Relaxed structures: CuInSiSe4

In CuInSiSe4, every Se atom was replaced by S or Te. Each began in the structure of CuInSiSe4, and the atoms and the lattice relaxed within its symmetry.

CuInSiSe4 (I-4), relaxed in LDA (GPAW):
{"group": "I-4", "cell": {"a": 5.673, "c": 10.212}, "sites": [["Cu", "2a", 0, 0, 0], ["In", "2b", 0, 0, 0.5], ["Se", "8g", 0.2323, 0.2348, 0.8586], ["Si", "2d", 0, 0.5, 0.75]]}

CuInSiSe4 (I-4), relaxed in TPSS (VASP):
{"group": "I-4", "cell": {"a": 5.895, "c": 10.344}, "sites": [["Cu", "2a", 0, 0, 0], ["In", "2b", 0, 0, 0.5], ["Se", "8g", 0.2248, 0.2455, 0.8598], ["Si", "2d", 0, 0.5, 0.75]]}

CuInSiSe4 (I-4), relaxed in MS0 (VASP):
{"group": "I-4", "cell": {"a": 5.851, "c": 10.373}, "sites": [["Cu", "2a", 0, 0, 0], ["In", "2b", 0, 0, 0.5], ["Se", "8g", 0.2226, 0.2468, 0.8621], ["Si", "2d", 0, 0.5, 0.75]]}

CuInSiSe4 (I-4), relaxed in AM05 (SIESTA):
{"group": "I-4", "cell": {"a": 5.817, "c": 10.446}, "sites": [["Cu", "2a", 0, 0, 0], ["In", "2b", 0, 0, 0.5], ["Se", "8g", 0.2302, 0.2401, 0.8586], ["Si", "2d", 0, 0.5, 0.75]]}

CuInSiS4 (I-4), relaxed in MS0 (VASP):
{"group": "I-4", "cell": {"a": 5.619, "c": 9.738}, "sites": [["Cu", "2a", 0, 0, 0], ["In", "2b", 0, 0, 0.5], ["S", "8g", 0.2147, 0.2571, 0.8631], ["Si", "2d", 0, 0.5, 0.75]]}

CuInSiS4 (I-4), relaxed in HSE06 (VASP):
{"group": "I-4", "cell": {"a": 5.627, "c": 9.745}, "sites": [["Cu", "2a", 0, 0, 0], ["In", "2b", 0, 0, 0.5], ["S", "8g", 0.2179, 0.2603, 0.8622], ["Si", "2d", 0, 0.5, 0.75]]}

CuInSiS4 (I-4), relaxed in AM05 (SIESTA):
{"group": "I-4", "cell": {"a": 5.557, "c": 9.793}, "sites": [["Cu", "2a", 0, 0, 0], ["In", "2b", 0, 0, 0.5], ["S", "8g", 0.2216, 0.2474, 0.8599], ["Si", "2d", 0, 0.5, 0.75]]}

CuInSiTe4 (I-4), relaxed in LDA (GPAW):
{"group": "I-4", "cell": {"a": 6.056, "c": 11.11}, "sites": [["Cu", "2a", 0, 0, 0], ["In", "2b", 0, 0, 0.5], ["Si", "2d", 0, 0.5, 0.75], ["Te", "8g", 0.2251, 0.7619, 0.1394]]}

CuInSiTe4 (I-4), relaxed in TPSS (VASP):
{"group": "I-4", "cell": {"a": 6.283, "c": 11.313}, "sites": [["Cu", "2a", 0, 0, 0], ["In", "2b", 0, 0, 0.5], ["Si", "2d", 0, 0.5, 0.75], ["Te", "8g", 0.2313, 0.2341, 0.8613]]}

CuInSiTe4 (I-4), relaxed in MS0 (VASP):
{"group": "I-4", "cell": {"a": 6.217, "c": 11.37}, "sites": [["Cu", "2a", 0, 0, 0], ["In", "2b", 0, 0, 0.5], ["Si", "2d", 0, 0.5, 0.75], ["Te", "8g", 0.2282, 0.2343, 0.8643]]}

CuInSiTe4 (I-4), relaxed in AM05 (SIESTA):
{"group": "I-4", "cell": {"a": 6.224, "c": 11.368}, "sites": [["Cu", "2a", 0, 0, 0], ["In", "2b", 0, 0, 0.5], ["Si", "2d", 0, 0.5, 0.75], ["Te", "8g", 0.2312, 0.7646, 0.1395]]}

CuInSiS4 (I-4), held on the lattice of CuInSiSe4, relaxed in r2SCAN (our DFT code):
{"group": "I-4", "cell": {"a": 5.834, "c": 10.365}, "sites": [["Cu", "2a", 0, 0, 0], ["In", "2b", 0, 0, 0.5], ["S", "8g", 0.2051, 0.2722, 0.8686], ["Si", "2d", 0, 0.5, 0.75]]}

CuInSiS4 (I-4), held on the lattice of CuInSiSe4, relaxed in PBEsol (our DFT code):
{"group": "I-4", "cell": {"a": 5.759, "c": 10.287}, "sites": [["Cu", "2a", 0, 0, 0], ["In", "2b", 0, 0, 0.5], ["S", "8g", 0.206, 0.2649, 0.8683], ["Si", "2d", 0, 0.5, 0.75]]}

CuInSiS4 (I-4), held on the lattice of CuInSiSe4, relaxed in LDA (GPAW):
{"group": "I-4", "cell": {"a": 5.674, "c": 10.21}, "sites": [["Cu", "2a", 0, 0, 0], ["In", "2b", 0, 0, 0.5], ["S", "8g", 0.2086, 0.2616, 0.868], ["Si", "2d", 0, 0.5, 0.75]]}

CuInSiS4 (I-4), held on the lattice of CuInSiSe4, relaxed in MS0 (VASP):
{"group": "I-4", "cell": {"a": 5.851, "c": 10.373}, "sites": [["Cu", "2a", 0, 0, 0], ["In", "2b", 0, 0, 0.5], ["S", "8g", 0.2041, 0.2741, 0.8686], ["Si", "2d", 0, 0.5, 0.75]]}

CuInSiS4 (I-4), held on the lattice of CuInSiSe4, relaxed in HSE06 (VASP):
{"group": "I-4", "cell": {"a": 5.874, "c": 10.336}, "sites": [["Cu", "2a", 0, 0, 0], ["In", "2b", 0, 0, 0.5], ["S", "8g", 0.2082, 0.2792, 0.8678], ["Si", "2d", 0, 0.5, 0.75]]}

CuInSiS4 (I-4), held on the lattice of CuInSiSe4, relaxed in AM05 (SIESTA):
{"group": "I-4", "cell": {"a": 5.817, "c": 10.447}, "sites": [["Cu", "2a", 0, 0, 0], ["In", "2b", 0, 0, 0.5], ["S", "8g", 0.2075, 0.266, 0.8671], ["Si", "2d", 0, 0.5, 0.75]]}
